Relaxed structures from a DFT study of Ni substituting for Al at the coincidence interface of NiAl(110) with Si-terminated 3C-SiC(111)

They can include metastable forms and reference structures, such as a clean host or a free molecule. Learned potentials proposed many of the starting structures, and made any amorphous part.

A periodic cell (Al63Ni65), relaxed in r2SCAN:
128
Lattice="11.455 0 0 0 11.455 0 0 0 11.455" pbc="T T T"
Ni 5.72 0.008 0.009
Ni 8.596 0.008 0.009
Ni 5.721 2.856 0.009
Ni 8.596 2.855 0.009
Ni 0.007 5.723 0.008
Ni 2.855 5.722 0.008
Ni 5.728 5.728 -0.001
Ni 0.007 8.596 0.009
Ni 2.855 8.596 0.008
Ni 5.727 8.591 -0.001
Ni 8.59 8.591 -0.001
Ni 1.431 1.432 1.433
Al 4.234 1.432 1.433
Al 7.159 1.432 1.433
Al 10.083 1.432 1.433
Al 1.431 4.238 1.432
Al 4.298 4.298 1.433
Al 7.159 4.294 1.433
Al 10.02 4.298 1.432
Al 1.431 7.159 1.433
Al 4.294 7.159 1.432
Al 7.159 7.159 1.433
Al 10.023 7.16 1.433
Al 4.297 10.02 1.433
Al 7.159 10.025 1.433
Al 10.019 10.02 1.432
Al 1.431 10.081 1.433
Ni 5.721 0.008 2.856
Ni 8.596 0.008 2.856
Ni 2.87 2.872 2.87
Ni 5.721 2.856 2.857
Ni 8.597 2.856 2.856
Ni 11.447 2.874 2.873
Ni 0.007 5.722 2.857
Ni 2.855 5.723 2.856
Ni 5.727 5.728 2.866
Ni 8.59 5.728 2.866
Ni 0.007 8.596 2.857
Ni 2.855 8.596 2.857
Ni 5.727 8.591 2.866
Ni 8.589 8.591 2.866
Ni 2.87 11.445 2.87
Ni 11.445 11.445 2.871
Al 1.431 1.431 4.234
Al 4.296 1.431 4.297
Al 7.159 1.432 4.294
Al 10.021 1.432 4.297
Al 1.431 4.298 4.298
Al 4.29 4.29 4.291
Al 7.159 4.29 4.291
Al 10.027 4.292 4.292
Al 1.431 7.16 4.295
Al 4.29 7.159 4.292
Al 7.159 7.16 4.299
Al 10.027 7.16 4.292
Al 1.431 10.021 4.298
Al 4.29 10.028 4.292
Al 7.159 10.029 4.291
Al 10.027 10.027 4.291
Ni 0.008 0.009 5.721
Ni 2.854 0.009 5.722
Ni 5.726 0 5.728
Ni 8.591 0 5.728
Ni 0.008 2.855 5.722
Ni 2.855 2.855 5.722
Ni 5.726 2.865 5.728
Ni 8.591 2.864 5.728
Ni 2.864 5.727 5.729
Ni 5.723 5.724 5.725
Ni 8.594 5.724 5.726
Ni 11.453 5.728 5.729
Ni 2.864 8.591 5.729
Ni 5.723 8.595 5.725
Ni 8.593 8.595 5.726
Ni 11.453 8.591 5.729
Al 1.431 1.432 7.16
Al 4.292 1.431 7.16
Al 7.159 1.432 7.16
Al 10.025 1.432 7.16
Al 1.431 4.293 7.16
Al 4.29 4.29 7.16
Al 7.159 4.297 7.16
Al 10.028 4.29 7.16
Al 1.431 7.159 7.16
Al 4.297 7.159 7.16
Al 7.159 7.159 7.16
Al 10.02 7.159 7.16
Al 1.431 10.026 7.16
Al 4.29 10.029 7.16
Al 7.158 10.022 7.16
Al 10.027 10.029 7.16
Ni 0.007 0.009 8.599
Ni 2.854 0.008 8.599
Ni 5.726 0 8.592
Ni 8.591 -0.001 8.592
Ni 0.008 2.855 8.598
Ni 2.854 2.855 8.599
Ni 5.726 2.864 8.592
Ni 8.591 2.864 8.592
Ni 2.864 5.727 8.592
Ni 5.724 5.724 8.595
Ni 8.594 5.724 8.595
Ni 11.453 5.728 8.591
Ni 2.864 8.591 8.591
Ni 5.723 8.595 8.595
Ni 8.594 8.595 8.595
Ni 11.453 8.592 8.591
Al 4.296 1.432 10.023
Al 7.158 1.432 10.026
Al 10.021 1.432 10.023
Al 1.431 4.298 10.022
Al 4.29 4.292 10.029
Al 7.159 4.29 10.029
Al 10.027 4.291 10.028
Al 1.431 7.159 10.025
Al 4.29 7.159 10.028
Al 7.158 7.159 10.022
Al 10.027 7.159 10.028
Al 1.431 10.021 10.022
Al 4.29 10.027 10.028
Al 7.158 10.029 10.029
Al 10.027 10.028 10.029
Al 1.431 1.432 10.086
Ni 2.872 2.873 11.449
Ni 11.447 2.874 11.45
Ni 2.87 11.445 11.447
Ni 11.446 11.447 11.45
Ni 8.59 5.728 11.454

A periodic cell (Al59C56Ni61Si56), relaxed in r2SCAN with the first 48 atoms held:
232
Lattice="0 8.0993 0 -14.3177 0 0 -0.8607 0.5559 22.5271" pbc="T T T"
Ni -14.124 4.299 0.047
Ni -2.781 4.528 0.047
Al -9.763 6.338 0.011
Al -7.002 6.496 0.005
Ni -11.021 0.296 0.065
Ni -5.818 0.423 0.099
Ni -11.247 4.211 0.06
Ni -5.642 4.622 0.052
Ni -8.423 0.362 0.175
Si -0.983 2.911 19.941
Si -4.018 3.498 19.939
Si -2.995 0.574 19.981
Si -6.059 1.154 20.046
Si -12.248 2.318 19.992
Si -7.07 4.089 19.998
Si -10.185 4.643 19.998
Si -13.252 5.197 19.985
Si -1.98 5.768 19.963
Si -5.034 6.35 19.972
Si -8.126 6.944 19.963
Si -11.228 7.547 19.997
Si -14.271 8.115 19.969
Si -9.154 1.729 20.083
C -5.705 2.917 20.533
C -12.92 6.954 20.512
C -13.958 1.771 20.632
C -2.678 2.324 20.575
C -11.867 4.051 20.627
C -14.94 4.632 20.563
C -3.672 5.217 20.558
C -6.752 5.821 20.614
C -9.829 6.373 20.64
C -1.64 7.537 20.566
C -7.776 0.564 20.729
C -10.888 1.192 20.685
C -8.787 3.513 20.653
C -4.682 8.102 20.661
Ni -14.864 0.825 22.399
Ni -3.714 1.017 22.411
Al -13.605 2.851 22.443
Al -10.721 2.905 22.385
Al -2.242 3.004 22.447
Ni -9.293 4.966 22.406
Al -13.447 6.874 22.447
Al -7.948 3.015 22.503
Al -5.167 3.062 22.468
Al -2.092 6.977 22.46
Al -5.022 7.127 22.519
Al -1.281 0.371 1.846
Al -12.693 0.325 1.911
Al -4.18 0.416 1.949
Ni -14.184 2.365 1.931
Ni -5.644 2.445 1.945
Ni -2.78 2.421 1.891
Ni -14.108 6.416 1.869
Ni -11.241 6.391 1.936
Ni -2.699 6.464 1.94
Ni -11.27 2.325 1.974
Ni -8.465 2.381 1.976
Al -12.704 4.37 1.981
Al -9.837 4.382 1.99
Al -7.042 4.437 1.999
Al -1.286 4.416 1.964
Al -4.179 4.456 1.998
Ni -8.419 6.453 2.038
Ni -5.598 6.498 2.03
Al -9.843 0.342 2.095
Al -7.035 0.394 2.114
Ni -2.705 0.344 3.913
Ni -14.17 0.379 3.891
Ni -5.566 0.345 4.034
Ni -11.321 0.376 4.019
Al -12.742 2.375 3.981
Al -9.862 2.385 4.044
Al -4.154 2.39 4.009
Al -1.313 2.379 3.962
Ni -14.163 4.396 3.98
Ni -11.298 4.389 3.995
Ni -8.44 4.415 4.018
Ni -5.588 4.433 4.01
Ni -2.713 4.428 3.999
Al -12.726 6.433 3.983
Al -4.133 6.445 4.004
Al -1.248 6.445 3.952
Ni -8.44 0.359 4.116
Al -7.005 2.398 4.057
Al -9.885 6.424 4.054
Al -7.018 6.434 4.073
Al -12.769 0.358 6.001
Al -4.111 0.357 6.003
Al -1.273 0.36 5.951
Ni -14.189 2.396 5.999
Ni -11.323 2.377 6.037
Al -12.741 4.414 6.007
Al -9.876 4.405 6.05
Al -4.155 4.391 6.021
Al -1.266 4.405 5.991
Ni -14.164 6.42 6.03
Ni -2.681 6.411 6.007
Al -9.899 0.357 6.064
Al -6.982 0.356 6.077
Ni -8.438 2.355 6.096
Ni -5.555 2.362 6.108
Ni -2.71 2.4 6.076
Al -7.014 4.39 6.071
Ni -11.327 6.441 6.084
Ni -8.46 6.438 6.105
Ni -5.563 6.422 6.053
Ni -2.669 0.274 7.979
Ni -14.205 0.414 8.01
Ni -11.328 0.405 8.033
Ni -8.449 0.354 8.041
Al -12.784 2.4 8.036
Ni -14.174 4.403 8.037
Ni -11.366 4.41 8.012
Ni -2.683 4.434 7.978
Al -4.097 6.402 8.034
Ni -5.508 0.312 8.056
Al -9.904 2.438 8.117
Al -1.324 2.383 8.091
Ni -8.454 4.399 8.097
Ni -5.561 4.383 8.095
Al -6.997 6.422 8.09
Al -1.22 6.431 8.07
Al -12.76 6.471 8.111
Al -6.991 2.364 8.156
Al -4.1 2.351 8.156
Al -9.913 6.399 8.151
Al -4.073 0.3 10.043
Al -12.767 0.409 10.022
Al -1.283 0.358 10.034
Al -4.102 4.377 10.029
Al -1.292 4.389 10.036
Ni -5.456 6.407 10.029
Al -6.999 0.333 10.066
Al -9.88 0.402 10.054
Ni -11.464 2.415 10.07
Ni -8.581 2.38 10.143
Ni -14.251 2.459 10.079
Al -7.069 4.44 10.065
Al -12.651 4.482 10.054
Ni -9.981 4.485 10.085
Ni -2.601 6.341 10.062
Ni -8.431 6.503 10.105
Ni -11.3 6.616 10.199
Ni -5.529 2.267 10.259
Ni -14.113 6.481 10.3
Ni -2.732 2.301 10.841
Si -12.203 2.297 12.322
Si -10.192 4.629 12.341
Si -2.064 5.792 12.341
Si -5.127 6.341 12.333
Si -6.084 1.165 12.428
Si -9.145 1.74 12.387
Si -0.933 2.864 12.377
Si -13.302 5.247 12.424
Si -8.165 6.891 12.388
Si -11.201 7.444 12.418
Si -14.265 8.008 12.423
Si -3.024 0.545 12.482
Si -4.096 3.437 12.485
Si -7.149 4.024 12.49
C -7.793 0.556 13.037
C -10.853 1.127 13.018
C -13.91 1.69 13.008
C -2.674 2.306 13.047
C -11.91 4.048 13.012
C -0.679 4.623 13.02
C -3.745 5.2 13.031
C -4.736 8.077 13.044
C -5.774 2.879 13.12
C -8.848 3.464 13.086
C -6.791 5.776 13.082
C -9.841 6.336 13.098
C -12.896 6.931 13.124
C -1.665 7.497 13.067
Si -7.799 0.565 14.945
Si -10.862 1.142 14.931
Si -13.926 1.716 14.922
Si -11.895 4.041 14.926
Si -0.655 4.618 14.924
Si -3.725 5.199 14.934
Si -4.736 8.081 14.945
Si -2.685 2.306 14.956
Si -5.767 2.879 14.999
Si -8.836 3.461 14.972
Si -6.783 5.778 14.96
Si -9.841 6.347 14.968
Si -12.902 6.929 14.986
Si -1.662 7.502 14.955
C -1.318 1.153 15.55
C -13.598 3.463 15.54
C -2.35 4.05 15.546
C -12.561 0.579 15.575
C -4.387 1.724 15.573
C -7.468 2.302 15.604
C -10.534 2.882 15.583
C -5.415 4.63 15.582
C -8.477 5.202 15.597
C -11.539 5.773 15.591
C -14.613 6.354 15.57
C -3.367 6.936 15.562
C -6.432 7.521 15.578
C -9.497 8.1 15.581
Si -1.322 1.158 17.445
Si -13.594 3.473 17.442
Si -2.342 4.057 17.438
Si -12.568 0.581 17.466
Si -4.388 1.73 17.473
Si -7.457 2.308 17.506
Si -10.524 2.888 17.489
Si -5.406 4.632 17.467
Si -8.472 5.2 17.478
Si -11.542 5.776 17.478
Si -14.609 6.36 17.462
Si -3.359 6.942 17.457
Si -6.425 7.527 17.469
Si -9.499 8.109 17.477
C -3.02 0.584 18.081
C -6.089 1.151 18.124
C -12.233 2.32 18.1
C -0.978 2.9 18.052
C -4.032 3.48 18.052
C -7.106 4.06 18.101
C -10.169 4.629 18.108
C -13.239 5.201 18.076
C -1.991 5.794 18.062
C -5.06 6.38 18.082
C -8.13 6.955 18.091
C -11.191 7.531 18.101
C -14.273 8.118 18.07
C -9.158 1.738 18.156

A periodic cell (Al59C56Ni61Si56), relaxed in r2SCAN with the first 48 atoms held:
232
Lattice="0 8.0993 0 -14.3177 0 0 -0.8607 0.5559 22.5271" pbc="T T T"
Ni -14.124 4.299 0.047
Ni -2.781 4.528 0.047
Al -9.763 6.338 0.011
Al -7.002 6.496 0.005
Ni -11.021 0.296 0.065
Ni -5.818 0.423 0.099
Ni -11.247 4.211 0.06
Ni -5.642 4.622 0.052
Ni -8.423 0.362 0.175
Si -0.983 2.911 19.941
Si -4.018 3.498 19.939
Si -2.995 0.574 19.981
Si -6.059 1.154 20.046
Si -12.248 2.318 19.992
Si -7.07 4.089 19.998
Si -10.185 4.643 19.998
Si -13.252 5.197 19.985
Si -1.98 5.768 19.963
Si -5.034 6.35 19.972
Si -8.126 6.944 19.963
Si -11.228 7.547 19.997
Si -14.271 8.115 19.969
Si -9.154 1.729 20.083
C -5.705 2.917 20.533
C -12.92 6.954 20.512
C -13.958 1.771 20.632
C -2.678 2.324 20.575
C -11.867 4.051 20.627
C -14.94 4.632 20.563
C -3.672 5.217 20.558
C -6.752 5.821 20.614
C -9.829 6.373 20.64
C -1.64 7.537 20.566
C -7.776 0.564 20.729
C -10.888 1.192 20.685
C -8.787 3.513 20.653
C -4.682 8.102 20.661
Ni -14.864 0.825 22.399
Ni -3.714 1.017 22.411
Al -13.605 2.851 22.443
Al -10.721 2.905 22.385
Al -2.242 3.004 22.447
Ni -9.293 4.966 22.406
Al -13.447 6.874 22.447
Al -7.948 3.015 22.503
Al -5.167 3.062 22.468
Al -2.092 6.977 22.46
Al -5.022 7.127 22.519
Al -1.282 0.372 1.846
Al -12.695 0.326 1.913
Al -4.182 0.418 1.947
Ni -14.185 2.366 1.932
Ni -5.647 2.446 1.945
Ni -2.78 2.422 1.89
Ni -14.108 6.418 1.869
Ni -11.243 6.391 1.936
Ni -2.699 6.464 1.939
Ni -11.274 2.324 1.977
Ni -8.468 2.378 1.982
Al -12.705 4.372 1.984
Al -9.842 4.381 1.994
Al -7.047 4.437 1.996
Al -1.286 4.419 1.964
Al -4.18 4.458 1.994
Ni -8.423 6.449 2.032
Ni -5.601 6.499 2.026
Al -9.847 0.343 2.097
Al -7.038 0.395 2.113
Ni -14.174 0.387 3.898
Ni -2.709 0.351 3.908
Ni -11.323 0.383 4.023
Ni -5.569 0.35 4.032
Al -12.745 2.382 3.986
Al -4.16 2.395 4.005
Al -1.319 2.385 3.962
Ni -14.165 4.402 3.983
Ni -11.304 4.394 4.006
Ni -8.448 4.418 4.018
Ni -5.592 4.437 4
Ni -2.718 4.434 3.995
Al -12.732 6.438 3.988
Al -4.138 6.452 3.999
Al -1.252 6.451 3.953
Ni -8.448 0.366 4.116
Al -9.865 2.393 4.051
Al -7.01 2.402 4.058
Al -9.889 6.429 4.055
Al -7.023 6.44 4.065
Al -12.781 0.368 6.003
Al -4.122 0.366 5.999
Al -1.286 0.366 5.953
Ni -14.2 2.406 5.998
Ni -11.328 2.394 6.045
Al -12.742 4.425 6.029
Al -4.163 4.403 6.006
Al -1.288 4.412 5.987
Ni -14.178 6.424 6.038
Ni -5.568 6.439 6.043
Ni -2.695 6.421 6.005
Al -9.899 0.373 6.068
Al -6.982 0.369 6.073
Ni -8.426 2.38 6.116
Ni -5.566 2.378 6.112
Ni -2.731 2.405 6.071
Al -9.882 4.422 6.059
Al -7.014 4.408 6.057
Ni -11.337 6.458 6.085
Ni -8.453 6.465 6.093
Ni -5.53 0.325 8.045
Ni -2.693 0.275 7.977
Ni -14.224 0.414 8.016
Ni -11.357 0.412 8.031
Ni -8.405 0.371 8.043
Al -12.803 2.411 8.031
Ni -14.231 4.394 8.018
Ni -5.537 4.401 8.04
Ni -2.73 4.43 7.984
Al -4.118 6.414 8.042
Al -9.896 2.394 8.102
Al -1.351 2.376 8.079
Ni -11.331 4.42 8.101
Ni -8.461 4.415 8.071
Al -6.988 6.381 8.102
Al -1.25 6.43 8.077
Al -12.777 6.458 8.11
Al -9.9 6.456 8.114
Al -4.116 2.344 8.168
Al -6.973 2.424 8.209
Al -1.318 0.348 10.034
Al -12.785 0.396 10.017
Ni -11.484 2.398 10.044
Al -12.789 4.448 10.027
Al -4.203 4.354 10.043
Al -1.354 4.378 10.028
Al -6.986 0.308 10.068
Al -4.11 0.284 10.055
Al -9.879 0.358 10.052
Ni -8.524 2.303 10.148
Ni -14.305 2.447 10.071
Ni -7.019 4.328 10.098
Al -9.824 4.43 10.072
Ni -2.645 6.331 10.073
Ni -5.486 6.376 10.057
Ni -8.371 6.478 10.085
Ni -11.327 6.569 10.17
Ni -5.567 2.247 10.305
Ni -14.143 6.499 10.304
Ni -2.756 2.294 10.838
Si -12.19 2.288 12.32
Si -2.058 5.783 12.342
Si -5.119 6.334 12.341
Si -6.079 1.157 12.434
Si -9.131 1.732 12.386
Si -0.931 2.854 12.372
Si -7.138 4.028 12.352
Si -13.291 5.231 12.428
Si -8.152 6.883 12.38
Si -11.195 7.436 12.413
Si -14.26 7.997 12.419
Si -3.02 0.537 12.481
Si -4.092 3.429 12.488
Si -10.198 4.621 12.489
C -7.786 0.547 13.039
C -10.843 1.118 13.018
C -13.903 1.682 13.002
C -2.668 2.298 13.046
C -11.917 4.033 13.047
C -0.673 4.613 13.02
C -3.739 5.192 13.032
C -4.73 8.069 13.046
C -5.78 2.883 13.096
C -8.819 3.454 13.085
C -6.784 5.759 13.059
C -9.83 6.345 13.119
C -12.89 6.92 13.122
C -1.66 7.49 13.067
Si -7.793 0.558 14.946
Si -10.855 1.137 14.931
Si -13.922 1.71 14.92
Si -11.897 4.031 14.948
Si -0.652 4.612 14.925
Si -3.722 5.193 14.934
Si -6.779 5.766 14.944
Si -4.732 8.076 14.946
Si -2.682 2.301 14.954
Si -5.769 2.879 14.982
Si -8.817 3.453 14.971
Si -9.833 6.351 14.984
Si -12.898 6.923 14.985
Si -1.659 7.497 14.955
C -1.314 1.148 15.548
C -13.599 3.455 15.548
C -2.347 4.045 15.546
C -12.556 0.574 15.573
C -4.387 1.722 15.566
C -7.459 2.295 15.606
C -10.524 2.878 15.583
C -5.412 4.624 15.578
C -8.47 5.196 15.596
C -11.535 5.769 15.596
C -14.609 6.348 15.569
C -3.363 6.931 15.562
C -6.429 7.51 15.572
C -9.491 8.1 15.59
Si -1.32 1.155 17.445
Si -13.594 3.469 17.447
Si -2.34 4.054 17.438
Si -12.566 0.579 17.465
Si -4.387 1.728 17.468
Si -7.451 2.304 17.507
Si -10.519 2.885 17.489
Si -5.405 4.628 17.464
Si -8.468 5.197 17.478
Si -11.539 5.774 17.481
Si -14.606 6.357 17.462
Si -3.357 6.939 17.456
Si -6.423 7.521 17.466
Si -9.495 8.108 17.482
C -3.019 0.582 18.079
C -6.086 1.147 18.123
C -12.23 2.318 18.1
C -0.978 2.897 18.054
C -4.032 3.477 18.051
C -7.103 4.057 18.101
C -10.166 4.627 18.108
C -13.238 5.198 18.077
C -1.989 5.792 18.062
C -5.058 6.376 18.081
C -8.127 6.952 18.091
C -11.189 7.53 18.102
C -14.271 8.116 18.07
C -9.153 1.737 18.159

A periodic cell (Al59C56Ni61Si56), relaxed in r2SCAN with the first 48 atoms held:
232
Lattice="0 8.0993 0 -14.3177 0 0 -0.8607 0.5559 22.5271" pbc="T T T"
Ni -14.124 4.299 0.047
Ni -2.781 4.528 0.047
Al -9.763 6.338 0.011
Al -7.002 6.496 0.005
Ni -11.021 0.296 0.065
Ni -5.818 0.423 0.099
Ni -11.247 4.211 0.06
Ni -5.642 4.622 0.052
Ni -8.423 0.362 0.175
Si -0.983 2.911 19.941
Si -4.018 3.498 19.939
Si -2.995 0.574 19.981
Si -6.059 1.154 20.046
Si -12.248 2.318 19.992
Si -7.07 4.089 19.998
Si -10.185 4.643 19.998
Si -13.252 5.197 19.985
Si -1.98 5.768 19.963
Si -5.034 6.35 19.972
Si -8.126 6.944 19.963
Si -11.228 7.547 19.997
Si -14.271 8.115 19.969
Si -9.154 1.729 20.083
C -5.705 2.917 20.533
C -12.92 6.954 20.512
C -13.958 1.771 20.632
C -2.678 2.324 20.575
C -11.867 4.051 20.627
C -14.94 4.632 20.563
C -3.672 5.217 20.558
C -6.752 5.821 20.614
C -9.829 6.373 20.64
C -1.64 7.537 20.566
C -7.776 0.564 20.729
C -10.888 1.192 20.685
C -8.787 3.513 20.653
C -4.682 8.102 20.661
Ni -14.864 0.825 22.399
Ni -3.714 1.017 22.411
Al -13.605 2.851 22.443
Al -10.721 2.905 22.385
Al -2.242 3.004 22.447
Ni -9.293 4.966 22.406
Al -13.447 6.874 22.447
Al -7.948 3.015 22.503
Al -5.167 3.062 22.468
Al -2.092 6.977 22.46
Al -5.022 7.127 22.519
Al -1.285 0.372 1.847
Al -12.696 0.324 1.912
Al -4.184 0.417 1.95
Ni -14.186 2.365 1.933
Ni -5.647 2.448 1.946
Ni -2.782 2.424 1.894
Ni -14.109 6.417 1.869
Ni -11.244 6.39 1.937
Ni -2.699 6.465 1.932
Ni -11.274 2.323 1.977
Ni -8.468 2.378 1.981
Al -12.706 4.37 1.985
Al -9.841 4.38 1.996
Al -7.049 4.436 1.997
Al -1.286 4.416 1.96
Al -4.183 4.456 1.992
Ni -8.422 6.451 2.035
Ni -5.603 6.499 2.022
Al -9.846 0.341 2.096
Al -7.035 0.396 2.115
Ni -2.711 0.34 3.915
Ni -14.177 0.381 3.893
Al -1.254 6.444 3.949
Ni -5.57 0.341 4.041
Ni -11.325 0.376 4.021
Al -12.748 2.375 3.985
Al -4.162 2.387 4.01
Al -1.326 2.375 3.967
Ni -14.171 4.392 3.985
Ni -11.306 4.387 4.006
Ni -8.446 4.409 4.026
Ni -5.594 4.433 3.996
Ni -2.717 4.423 3.979
Al -12.735 6.431 3.988
Al -4.137 6.444 3.99
Ni -8.447 0.362 4.114
Al -9.866 2.387 4.051
Al -7 2.396 4.067
Al -9.891 6.421 4.055
Al -7.023 6.433 4.066
Al -12.786 0.355 6.001
Al -4.113 0.351 5.997
Al -1.292 0.357 5.956
Ni -14.205 2.391 5.993
Ni -11.337 2.385 6.045
Al -12.756 4.414 6.029
Al -4.161 4.397 5.99
Al -1.29 4.398 5.98
Ni -14.186 6.415 6.034
Ni -5.56 6.428 6.039
Ni -2.693 6.413 5.99
Al -9.907 0.36 6.065
Al -6.98 0.363 6.072
Ni -8.436 2.362 6.106
Ni -2.749 2.391 6.106
Al -9.884 4.409 6.068
Al -7.012 4.391 6.06
Ni -11.342 6.443 6.086
Ni -8.461 6.45 6.093
Ni -5.529 2.364 6.151
Ni -2.707 4.432 7.93
Ni -5.48 0.321 8.031
Ni -2.714 0.296 7.989
Ni -14.231 0.394 8.012
Ni -11.368 0.404 8.036
Ni -8.426 0.355 8.041
Al -12.822 2.397 8.03
Ni -14.257 4.39 8.039
Ni -5.552 4.423 8.02
Al -9.905 2.391 8.096
Al -1.345 2.358 8.076
Ni -11.368 4.403 8.088
Ni -8.427 4.389 8.128
Al -12.789 6.446 8.109
Al -9.911 6.434 8.11
Al -6.983 6.422 8.071
Al -4.096 6.373 8.051
Al -1.263 6.427 8.081
Al -6.963 2.362 8.157
Al -4.101 2.423 8.317
Al -1.309 0.302 10.042
Al -12.804 0.377 10.021
Al -9.896 0.358 10.05
Ni -11.504 2.387 10.038
Al -1.502 4.298 10.021
Al -12.82 4.428 10.028
Ni -5.429 6.372 10.02
Al -6.971 0.274 10.056
Al -4.113 0.269 10.071
Ni -8.524 2.288 10.111
Ni -14.316 2.435 10.078
Ni -4.131 4.193 10.102
Al -9.907 4.421 10.06
Al -6.913 4.404 10.052
Ni -2.656 6.317 10.081
Ni -8.395 6.484 10.064
Ni -11.341 6.566 10.168
Ni -14.165 6.455 10.291
Ni -5.594 2.208 10.372
Ni -2.688 2.172 10.813
Si -12.193 2.29 12.323
Si -2.055 5.791 12.341
Si -5.1 6.333 12.323
Si -9.13 1.728 12.38
Si -0.933 2.849 12.373
Si -4.095 3.482 12.354
Si -13.29 5.23 12.426
Si -8.156 6.88 12.375
Si -11.197 7.435 12.414
Si -14.258 8.004 12.427
Si -3.016 0.549 12.494
Si -6.078 1.155 12.453
Si -7.142 4.013 12.489
Si -10.198 4.621 12.491
C -7.785 0.544 13.042
C -10.843 1.119 13.015
C -13.901 1.686 13.008
C -2.684 2.323 13.018
C -0.672 4.613 13.013
C -3.729 5.206 13.03
C -4.729 8.07 13.048
C -5.754 2.883 13.096
C -8.835 3.446 13.109
C -11.915 4.033 13.05
C -6.777 5.769 13.069
C -9.831 6.345 13.121
C -12.89 6.92 13.121
C -1.656 7.497 13.068
Si -7.792 0.56 14.948
Si -10.855 1.138 14.932
Si -13.922 1.713 14.922
Si -2.687 2.311 14.932
Si -0.653 4.613 14.921
Si -3.718 5.197 14.924
Si -4.729 8.076 14.947
Si -5.751 2.879 14.982
Si -8.823 3.451 14.989
Si -11.897 4.033 14.95
Si -6.773 5.774 14.953
Si -9.833 6.352 14.985
Si -12.898 6.924 14.985
Si -1.658 7.5 14.956
C -1.318 1.155 15.541
C -13.6 3.458 15.549
C -2.346 4.048 15.542
C -12.556 0.575 15.574
C -4.38 1.721 15.566
C -7.452 2.297 15.605
C -10.528 2.877 15.591
C -5.407 4.627 15.577
C -8.468 5.199 15.598
C -11.534 5.771 15.598
C -14.608 6.35 15.568
C -3.361 6.933 15.564
C -6.426 7.515 15.577
C -9.49 8.102 15.591
Si -1.322 1.158 17.44
Si -13.595 3.471 17.447
Si -2.34 4.055 17.434
Si -12.566 0.579 17.465
Si -4.383 1.729 17.468
Si -7.448 2.305 17.506
Si -10.52 2.884 17.494
Si -5.402 4.63 17.463
Si -8.466 5.199 17.48
Si -11.539 5.775 17.482
Si -14.606 6.358 17.461
Si -3.356 6.94 17.456
Si -6.421 7.524 17.469
Si -9.495 8.11 17.483
C -3.017 0.583 18.08
C -6.084 1.148 18.124
C -12.231 2.319 18.102
C -0.978 2.899 18.053
C -4.03 3.478 18.051
C -7.101 4.058 18.101
C -10.166 4.628 18.109
C -13.238 5.199 18.078
C -1.988 5.792 18.062
C -5.056 6.378 18.082
C -8.126 6.954 18.092
C -11.188 7.531 18.103
C -14.272 8.118 18.068
C -9.152 1.738 18.159
